Relaxed point defects in SiGaTe (P-3m1)

Each is one defect in a periodic cell, named by the atoms that it adds and removes. Nearby atoms may have rearranged, and its site needn't be the most stable one. Unless it was free, the lattice is the bulk crystal's, which may come from another functional.

One Ga vacancy (Ga17Si18Te18, charge +1, atomic moments summing to 1.2 μB), relaxed in r2SCAN+rVV10:
53
Lattice="11.9371 0 0 5.9685 10.3378 0 0 0 12.3873" pbc="T T T"
Si 7.991 9.116 0.249
Si 15.881 9.114 0.252
Si 3.968 2.269 0.379
Si 7.964 2.264 0.365
Si 5.963 5.714 0.35
Si 9.945 5.69 0.431
Si 11.942 9.155 0.38
Si 11.932 2 0.471
Si 13.921 5.672 0.456
Ga 7.926 9.323 2.631
Ga 15.903 9.334 2.619
Ga 5.95 5.801 2.746
Ga 3.906 2.368 2.78
Ga 8.01 2.379 2.763
Ga 9.891 5.831 2.828
Ga 11.932 9.217 2.785
Ga 13.952 5.813 2.853
Te 11.925 0.881 2.954
Te 3.945 0.058 4.036
Te 7.993 0.072 4.043
Te 5.968 3.514 4.05
Te 7.867 7.084 4.031
Te 16 7.095 4.045
Te 9.927 3.563 4.091
Te 11.927 6.957 4.111
Te 2.067 3.571 4.194
Te 3.976 6.844 8.335
Te 7.984 6.849 8.342
Te 5.983 10.298 8.279
Te 5.978 3.405 8.386
Te 9.961 3.408 8.367
Te 13.912 3.425 8.392
Te 9.981 10.275 8.363
Te 13.9 10.268 8.367
Te 11.95 6.713 8.49
Ga 2 1.102 9.595
Ga 9.958 1.096 9.585
Ga 5.978 8.01 9.583
Ga 9.972 7.987 9.648
Ga 5.976 1.115 9.676
Ga 3.985 4.569 9.66
Ga 7.977 4.569 9.656
Ga 13.934 7.972 9.657
Ga 11.929 4.414 9.842
Si 2.028 1.072 11.988
Si 9.913 1.065 11.969
Si 13.891 7.945 12.045
Si 5.971 7.995 11.979
Si 9.991 7.965 12.044
Si 5.967 1.12 12.074
Si 3.97 4.563 12.053
Si 7.965 4.563 12.054
Si 11.933 4.412 12.287

One Ga vacancy (Ga17Si18Te18, charge -3), relaxed in r2SCAN+rVV10:
53
Lattice="11.9371 0 0 5.9685 10.3378 0 0 0 12.3873" pbc="T T T"
Si 7.959 2.273 0.333
Si 9.959 5.74 0.343
Si 7.954 9.216 0.35
Si 11.916 9.182 0.326
Si 15.898 9.214 0.345
Si 3.93 2.283 0.379
Si 5.959 5.743 0.356
Si 13.886 5.709 0.383
Si 11.936 2.289 0.66
Ga 8.03 2.336 2.72
Ga 9.896 5.625 2.736
Ga 7.825 9.223 2.743
Ga 11.901 9.169 2.717
Ga 15.992 9.238 2.734
Ga 3.855 2.346 2.787
Ga 13.902 5.612 2.79
Ga 5.94 5.729 2.758
Te 10.137 3.308 3.804
Te 11.911 0.174 3.913
Te 5.987 3.406 3.983
Te 7.948 6.895 3.989
Te 11.896 6.872 3.982
Te 15.882 6.927 3.98
Te 9.912 10.32 3.982
Te 13.902 10.331 3.965
Te 2.005 3.455 4.178
Te 4.031 0.012 8.256
Te 7.984 6.909 8.346
Te 11.976 6.905 8.297
Te 13.919 10.328 8.344
Te 0.023 0.016 8.363
Te 2.013 3.454 8.373
Te 5.982 3.461 8.351
Te 9.972 3.455 8.361
Te 3.998 6.9 8.355
Ga 5.97 1.15 9.642
Ga 10.003 8.083 9.611
Ga 2.052 1.14 9.673
Ga 9.968 1.159 9.692
Ga 3.993 4.606 9.67
Ga 7.986 4.61 9.655
Ga 11.964 4.625 9.689
Ga 13.933 8.042 9.66
Ga 5.995 8.061 9.659
Si 1.911 1.193 12.043
Si 5.942 1.161 12.034
Si 7.961 4.592 12.036
Si 9.927 8.038 12.002
Si 13.926 8.018 12.049
Si 5.965 8.054 12.041
Si 10.017 1.197 12.061
Si 11.927 4.503 12.058
Si 3.964 4.589 12.055

One Ga vacancy (Ga17Si18Te18, charge -2, atomic moments summing to 0.5 μB), loosely relaxed in r2SCAN+rVV10:
53
Lattice="11.9371 0 0 5.9685 10.3378 0 0 0 12.3873" pbc="T T T"
Si 7.914 2.273 0.331
Si 9.933 5.776 0.339
Si 7.984 9.158 0.337
Si 11.918 9.177 0.336
Si 15.873 9.163 0.327
Si 3.934 2.285 0.429
Si 5.953 5.735 0.369
Si 13.894 5.709 0.431
Si 11.873 2.251 0.611
Ga 8.024 2.34 2.704
Ga 9.898 5.732 2.724
Ga 7.926 9.161 2.721
Ga 11.942 9.192 2.734
Ga 15.99 9.23 2.7
Ga 3.881 2.349 2.842
Ga 13.921 5.634 2.843
Ga 5.951 5.735 2.769
Te 11.984 0.371 3.459
Te 10.254 3.32 3.517
Te 7.99 0.018 3.985
Te 6.027 3.424 4.015
Te 7.944 6.896 4.043
Te 11.907 6.902 4.013
Te 15.925 6.963 4.014
Te 9.942 10.312 4.017
Te 2.046 3.482 4.248
Te 3.964 0.036 8.309
Te 7.964 6.891 8.326
Te 11.965 6.852 8.307
Te 0.009 0.012 8.368
Te 9.962 3.447 8.367
Te 13.921 3.442 8.404
Te 5.964 3.458 8.361
Te 3.99 6.879 8.361
Te 13.916 10.33 8.405
Ga 9.99 8.059 9.571
Ga 1.991 1.156 9.725
Ga 5.936 1.159 9.658
Ga 9.97 1.164 9.699
Ga 3.981 4.595 9.689
Ga 7.968 4.607 9.655
Ga 11.943 4.589 9.729
Ga 5.988 8.044 9.654
Ga 13.919 8.006 9.658
Si 9.95 8.039 11.949
Si 5.915 1.151 12.039
Si 7.951 4.591 12.038
Si 5.964 8.037 12.037
Si 13.902 7.992 12.039
Si 9.944 1.146 12.081
Si 1.929 1.152 12.12
Si 11.91 4.533 12.126
Si 3.956 4.582 12.076

One Te vacancy (Ga18Si18Te17, charge +2), relaxed in r2SCAN+rVV10:
53
Lattice="11.9371 0 0 5.9685 10.3378 0 0 0 12.3873" pbc="T T T"
Si 11.939 2.251 0.279
Si 7.922 9.209 0.276
Si 15.958 9.212 0.278
Si 3.987 2.303 0.352
Si 7.951 2.303 0.353
Si 5.97 5.733 0.354
Si 9.934 5.737 0.397
Si 13.943 5.738 0.398
Si 11.939 9.206 0.396
Ga 11.924 2.618 2.615
Ga 8.218 9.02 2.616
Ga 15.64 9.031 2.619
Ga 3.97 2.296 2.732
Ga 7.943 2.292 2.735
Ga 5.954 5.733 2.736
Ga 9.941 5.744 2.796
Ga 13.9 5.743 2.796
Ga 11.919 9.169 2.794
Te 5.96 3.441 4.05
Te 3.914 0.014 4.088
Te 7.995 0.009 4.086
Te 1.967 3.39 4.093
Te 9.95 3.391 4.091
Te 4.005 6.925 4.086
Te 7.905 6.926 4.091
Te 11.922 6.887 4.116
Te 0.017 0.012 8.293
Te 9.967 3.471 8.342
Te 3.986 6.896 8.344
Te 7.991 6.89 8.339
Te 9.975 10.332 8.35
Te 13.935 10.336 8.348
Te 5.984 3.452 8.352
Te 13.934 3.468 8.351
Te 11.951 6.9 8.435
Ga 2.006 1.156 9.589
Ga 5.988 1.158 9.64
Ga 9.971 1.162 9.587
Ga 3.998 4.606 9.638
Ga 7.975 4.602 9.638
Ga 5.993 8.056 9.584
Ga 11.949 4.581 9.665
Ga 9.941 8.059 9.662
Ga 13.965 8.061 9.66
Si 2.019 1.163 11.982
Si 5.973 1.151 12.027
Si 9.928 1.166 11.981
Si 3.983 4.598 12.025
Si 7.963 4.598 12.025
Si 5.975 8.013 11.978
Si 11.941 4.606 12.076
Si 9.959 8.039 12.07
Si 13.929 8.042 12.068

One interstitial Si atom (Ga18Si19Te18, charge +2), loosely relaxed in r2SCAN+rVV10:
55
Lattice="11.9371 0 0 5.9685 10.3378 0 0 0 12.3873" pbc="T T T"
Si 7.957 2.301 0.322
Si 5.974 5.735 0.313
Si 9.946 5.737 0.315
Si 13.927 5.728 0.339
Si 11.927 9.191 0.344
Si 15.924 9.194 0.333
Si 3.984 2.297 0.386
Si 11.924 2.303 0.379
Si 7.959 9.169 0.392
Ga 7.941 2.289 2.72
Ga 5.954 5.739 2.712
Ga 9.941 5.74 2.713
Ga 13.913 5.758 2.74
Ga 11.954 9.173 2.742
Ga 15.876 9.163 2.732
Ga 3.977 2.294 2.781
Ga 11.906 2.295 2.773
Ga 7.937 9.163 2.787
Te 7.954 0.005 4.031
Te 5.971 3.456 4.026
Te 9.917 3.455 4.023
Te 3.977 6.88 4.027
Te 7.948 6.858 4.029
Te 11.919 6.884 4.032
Te 13.913 3.45 4.057
Te 9.946 10.321 4.055
Te 17.875 10.329 4.055
Si 1.989 1.137 6.651
Te 6.01 3.455 8.237
Te 9.949 3.461 8.224
Te 7.973 6.866 8.236
Te 0.036 0.008 8.34
Te 3.967 0.016 8.345
Te 3.982 6.896 8.319
Te 11.974 6.913 8.298
Te 13.94 10.326 8.321
Te 2.007 3.401 8.354
Ga 6.049 1.237 9.623
Ga 9.898 1.244 9.611
Ga 4.109 4.608 9.616
Ga 7.983 4.595 9.58
Ga 11.858 4.62 9.6
Ga 6.029 7.941 9.617
Ga 9.926 7.951 9.61
Ga 13.948 8.044 9.658
Ga 2.003 1.138 9.787
Si 5.96 1.149 12.018
Si 9.96 1.153 12.008
Si 3.977 4.58 12.014
Si 7.965 4.592 11.972
Si 11.947 4.585 12.002
Si 5.979 8.049 12.013
Si 9.945 8.048 12.009
Si 13.927 8.04 12.043
Si 1.988 1.142 12.145

One interstitial Te atom (Ga18Si18Te19, charge +4), loosely relaxed in r2SCAN+rVV10:
55
Lattice="11.9371 0 0 5.9685 10.3378 0 0 0 12.3873" pbc="T T T"
Si 11.887 2.334 0.228
Si 7.967 9.134 0.244
Si 4.037 2.333 0.263
Si 7.947 2.31 0.414
Si 5.975 5.726 0.409
Si 9.925 5.727 0.4
Si 13.925 5.777 0.395
Si 11.969 9.167 0.391
Si 15.894 9.172 0.393
Te 1.971 1.186 1.96
Ga 7.931 2.248 2.812
Ga 4.262 2.425 2.827
Ga 11.64 2.438 2.805
Ga 5.908 5.742 2.807
Ga 9.949 5.751 2.797
Ga 13.903 5.804 2.783
Ga 7.966 8.905 2.791
Ga 12.004 9.128 2.776
Ga 15.835 9.137 2.774
Te 13.932 3.473 4.088
Te 11.907 6.876 4.142
Te 9.994 10.323 4.077
Te 17.861 10.32 4.069
Te 6.061 3.501 4.247
Te 9.835 3.494 4.206
Te 7.931 6.806 4.185
Te 15.898 6.888 4.151
Te 13.921 10.326 4.155
Te 13.932 3.544 8.235
Te 11.955 6.904 8.345
Te 10.035 10.286 8.25
Te 17.857 10.307 8.267
Te 7.98 0.007 8.355
Te 5.973 3.441 8.359
Te 9.947 3.452 8.354
Te 3.998 6.912 8.351
Te 7.969 6.886 8.361
Ga 2.02 1.17 9.24
Ga 5.987 1.15 9.619
Ga 9.962 1.166 9.622
Ga 3.994 4.613 9.605
Ga 11.938 4.605 9.602
Ga 5.993 8.046 9.628
Ga 9.957 8.032 9.616
Ga 13.945 8.051 9.629
Ga 7.958 4.593 9.651
Si 2.001 1.147 11.677
Si 6.02 1.1 12.022
Si 9.899 1.109 12.028
Si 7.953 4.589 12.044
Si 3.961 4.66 12.01
Si 11.953 4.668 12.011
Si 5.918 8.016 12.034
Si 10.017 8.014 12.023
Si 13.937 8.042 12.011

One interstitial Te atom (Ga18Si18Te19, charge -1, atomic moments summing to 0.6 μB), relaxed in r2SCAN+rVV10:
55
Lattice="11.9371 0 0 5.9685 10.3378 0 0 0 12.3873" pbc="T T T"
Si 13.941 5.8 0.236
Si 11.939 2.295 0.331
Si 11.956 9.173 0.309
Si 15.89 9.159 0.262
Si 4.005 2.281 0.373
Si 7.973 2.285 0.396
Si 9.955 5.724 0.397
Si 7.97 9.159 0.378
Si 5.999 5.701 0.472
Ga 13.943 5.83 2.592
Ga 15.827 9.121 2.627
Ga 11.917 2.279 2.717
Ga 11.902 9.168 2.694
Ga 3.997 2.256 2.756
Ga 7.965 2.278 2.79
Ga 5.98 5.672 2.85
Ga 9.953 5.688 2.789
Ga 7.959 9.117 2.76
Te 13.931 3.545 3.884
Te 17.832 10.262 3.931
Te 11.962 6.87 4.004
Te 15.893 6.887 4.015
Te 9.942 10.293 4.042
Te 13.904 10.279 4
Te 5.967 3.373 4.126
Te 9.967 3.399 4.1
Te 7.982 6.848 4.109
Te 1.387 1.507 6.09
Te 7.985 0.067 8.224
Te 9.998 3.45 8.342
Te 4.029 6.89 8.333
Te 11.922 6.903 8.255
Te 4.018 0.007 8.375
Te 6.005 3.47 8.375
Te 7.974 6.896 8.38
Te 2.069 3.511 8.465
Te 5.988 10.251 8.478
Ga 13.925 8.1 9.487
Ga 6.032 1.151 9.634
Ga 9.939 1.157 9.632
Ga 11.953 4.655 9.645
Ga 9.983 8.045 9.649
Ga 2.032 1.154 9.687
Ga 8.015 4.593 9.66
Ga 4.076 4.658 9.726
Ga 5.981 7.965 9.75
Si 13.92 8.065 11.861
Si 5.999 1.145 12.019
Si 9.95 1.146 12.013
Si 11.945 4.606 12.026
Si 9.961 8.015 12.033
Si 2.009 1.132 12.071
Si 4.023 4.598 12.093
Si 7.976 4.579 12.055
Si 5.979 7.977 12.112

One interstitial Te atom (Ga18Si18Te19, charge -3, atomic moments summing to 0.5 μB), loosely relaxed in r2SCAN+rVV10:
55
Lattice="11.9371 0 0 5.9685 10.3378 0 0 0 12.3873" pbc="T T T"
Si 5.94 5.797 0.179
Si 15.914 9.19 0.191
Si 7.955 2.343 0.313
Si 9.919 5.785 0.347
Si 13.91 5.751 0.281
Si 3.973 2.312 0.397
Si 11.91 2.297 0.387
Si 11.901 9.225 0.401
Si 7.916 9.258 0.417
Ga 6 5.784 2.538
Ga 15.88 9.137 2.557
Ga 7.964 2.292 2.703
Ga 13.881 5.598 2.665
Ga 9.87 5.722 2.744
Ga 8.763 9.266 2.728
Ga 11.873 2.191 2.803
Ga 11.273 9.159 2.778
Ga 4.042 1.868 2.857
Te 13.844 10.245 3.746
Te 5.981 3.56 3.837
Te 15.883 6.839 3.838
Te 7.873 6.964 3.881
Te 2.021 3.312 3.976
Te 9.905 3.463 4.023
Te 11.922 6.817 3.968
Te 11.414 0.052 4.25
Te 5.047 0.394 5.06
Te 8.223 10.321 5.152
Te 7.966 6.936 8.211
Te 15.896 6.979 8.226
Te 7.926 0.045 8.274
Te 11.922 0.094 8.275
Te 5.959 3.49 8.269
Te 9.945 3.488 8.254
Te 13.912 3.501 8.284
Te 11.904 6.924 8.321
Te 3.972 0.04 8.482
Ga 5.988 8.11 9.519
Ga 9.922 1.199 9.581
Ga 11.919 4.616 9.619
Ga 3.973 4.676 9.566
Ga 7.96 4.661 9.552
Ga 13.907 8.087 9.599
Ga 1.952 1.24 9.662
Ga 5.992 1.231 9.662
Ga 9.909 8.036 9.666
Si 3.964 4.588 11.947
Si 7.955 4.635 11.939
Si 5.983 8.101 11.901
Si 1.98 1.192 12.036
Si 5.96 1.179 12.03
Si 9.933 1.185 11.965
Si 11.903 4.604 12.012
Si 9.904 8.095 12.036
Si 13.884 8.073 11.988

Ga in place of one Si atom (Ga19Si17Te18, charge +1), relaxed in r2SCAN+rVV10:
54
Lattice="11.9371 0 0 5.9685 10.3378 0 0 0 12.3873" pbc="T T T"
Si 3.998 2.255 0.341
Si 7.937 2.262 0.345
Ga 11.944 2.276 0.25
Si 9.945 5.733 0.344
Si 13.926 5.735 0.336
Si 7.973 9.144 0.345
Si 15.902 9.146 0.341
Si 11.934 9.158 0.349
Si 5.967 5.709 0.376
Ga 3.977 2.232 2.738
Ga 7.918 2.244 2.745
Ga 11.895 2.226 2.737
Ga 9.925 5.717 2.738
Ga 13.898 5.713 2.734
Ga 7.953 9.118 2.739
Ga 11.913 9.141 2.741
Ga 15.877 9.119 2.742
Ga 5.943 5.687 2.767
Te 1.968 3.398 3.968
Te 9.915 3.413 3.999
Te 3.95 6.838 4.049
Te 11.917 6.853 4.036
Te 5.949 10.263 4.001
Te 9.929 10.285 4.036
Te 13.904 10.29 4.032
Te 5.943 3.392 4.054
Te 7.938 6.84 4.055
Te 7.99 0.003 8.38
Te 2.012 3.426 8.413
Te 5.989 3.437 8.356
Te 9.978 3.44 8.422
Te 3.997 6.88 8.354
Te 7.975 6.879 8.353
Te 11.958 6.9 8.352
Te 5.991 10.33 8.427
Te 9.97 10.324 8.353
Ga 5.985 1.145 9.643
Ga 9.964 8.034 9.644
Ga 13.953 8.04 9.643
Ga 2.031 1.131 9.69
Ga 9.973 1.15 9.704
Ga 4.015 4.596 9.655
Ga 7.966 4.597 9.658
Ga 11.971 4.618 9.674
Ga 5.989 8.01 9.658
Si 5.971 1.12 12.037
Si 3.982 4.565 12.049
Si 7.959 4.569 12.049
Si 9.948 8.01 12.035
Si 13.928 8.014 12.039
Si 2.03 1.094 12.096
Si 9.914 1.102 12.113
Si 11.937 4.615 12.081
Si 5.973 8.006 12.051

Ga in place of one Te atom (Ga19Si18Te17, charge +1), loosely relaxed in r2SCAN+rVV10:
54
Lattice="11.9371 0 0 5.9685 10.3378 0 0 0 12.3873" pbc="T T T"
Si 15.976 9.236 0.294
Si 3.963 2.299 0.381
Si 7.954 2.321 0.373
Si 11.932 2.353 0.374
Si 5.976 5.743 0.37
Si 9.96 5.761 0.376
Si 13.942 5.757 0.392
Si 7.99 9.171 0.363
Si 11.948 9.212 0.39
Ga 15.66 9.045 2.654
Ga 3.886 2.263 2.763
Ga 7.908 2.336 2.761
Ga 11.749 2.376 2.781
Ga 5.964 5.693 2.759
Ga 9.93 5.741 2.763
Ga 13.862 5.698 2.785
Ga 7.898 8.99 2.764
Ga 11.847 9.169 2.783
Ga 0.09 0.074 3.399
Te 7.975 0.033 4.08
Te 5.883 3.405 4.076
Te 13.849 3.405 4.098
Te 9.865 3.496 4.124
Te 7.947 6.813 4.12
Te 4.005 6.906 4.08
Te 11.918 6.897 4.1
Te 9.842 10.314 4.088
Te 0.015 0.019 8.326
Te 9.974 3.488 8.347
Te 7.999 6.909 8.346
Te 11.989 6.933 8.331
Te 3.986 0.032 8.37
Te 7.976 0.031 8.37
Te 2.018 3.449 8.373
Te 5.989 3.46 8.368
Te 3.998 6.902 8.367
Ga 9.979 1.192 9.628
Ga 7.983 4.621 9.648
Ga 11.971 4.644 9.628
Ga 6.005 8.06 9.62
Ga 9.996 8.06 9.629
Ga 1.988 1.156 9.674
Ga 5.981 1.168 9.663
Ga 4.003 4.609 9.662
Ga 13.965 8.075 9.656
Si 9.958 1.209 12.019
Si 7.976 4.616 12.036
Si 11.951 4.64 12.017
Si 6.012 8.035 12.01
Si 9.985 8.045 12.016
Si 1.974 1.152 12.071
Si 5.969 1.17 12.053
Si 3.987 4.6 12.052
Si 13.945 8.061 12.067

Si in place of one Te atom (Ga18Si19Te17, charge -2), relaxed in r2SCAN+rVV10:
54
Lattice="11.9371 0 0 5.9685 10.3378 0 0 0 12.3873" pbc="T T T"
Si 9.951 5.745 0.349
Si 11.932 9.183 0.349
Si 3.974 2.295 0.359
Si 7.965 2.292 0.357
Si 11.94 2.288 0.409
Si 13.917 5.743 0.35
Si 5.966 5.757 0.355
Si 7.952 9.198 0.411
Si 15.91 9.188 0.413
Ga 9.902 5.72 2.736
Ga 13.934 5.721 2.74
Ga 11.918 9.208 2.739
Ga 11.932 1.945 2.808
Ga 3.962 2.29 2.755
Ga 7.959 2.28 2.752
Ga 5.953 5.762 2.75
Ga 16.178 9.345 2.813
Ga 7.659 9.367 2.81
Te 9.967 3.423 3.976
Te 13.896 3.425 3.991
Te 5.968 3.453 4.015
Te 7.945 6.928 3.977
Te 11.919 6.884 3.99
Te 15.899 6.917 3.997
Te 9.917 10.331 4
Te 13.933 10.316 3.999
Si 17.882 10.323 4.151
Te 0.015 0.007 8.331
Te 3.999 0.008 8.328
Te 7.977 0.002 8.334
Te 2.009 3.452 8.328
Te 5.984 3.452 8.338
Te 9.967 3.452 8.333
Te 3.994 6.905 8.339
Te 7.98 6.904 8.336
Te 11.947 6.894 8.33
Ga 2.006 1.155 9.642
Ga 5.989 1.153 9.638
Ga 9.971 1.157 9.65
Ga 3.994 4.608 9.639
Ga 7.982 4.608 9.638
Ga 11.96 4.6 9.645
Ga 13.939 8.048 9.646
Ga 9.968 8.057 9.649
Ga 5.992 8.057 9.651
Si 1.984 1.146 12.021
Si 9.965 1.139 12.03
Si 5.972 1.151 12.024
Si 3.981 4.598 12.024
Si 7.96 4.597 12.024
Si 11.939 4.575 12.03
Si 13.936 8.047 12.03
Si 5.969 8.065 12.031
Si 9.933 8.052 12.033
